Relaxed structures: CuAl with Pt on 5 of 10 Cu sites and Zn on 2 of 10 Al sites

The cell and atoms relaxed within their starting symmetry. The learned potential PET-MAD chose the sites of any additives.

The crystal (Al8Cu5Pt5Zn2), relaxed in r2SCAN:
{"group": "P-1", "cell": {"a": 6.502, "b": 6.634, "c": 8.187, "alpha": 72.11, "beta": 71.65, "gamma": 62.36}, "sites": [["Al", "2i", 0.0085, 0.2411, 0.1891], ["Al", "2i", 0.0088, 0.2418, 0.6855], ["Al", "2i", 0.4584, 0.851, 0.4225], ["Al", "2i", 0.4627, 0.8467, 0.9229], ["Cu", "1a", 0, 0, 0], ["Cu", "2i", 0.2437, 0.57, 0.0457], ["Cu", "2i", 0.2483, 0.5542, 0.5509], ["Pt", "1b", 0, 0, 0.5], ["Pt", "2i", 0.2366, 0.2754, 0.8729], ["Pt", "2i", 0.242, 0.2873, 0.3667], ["Zn", "2i", 0.498, 0.4965, 0.7522]]}
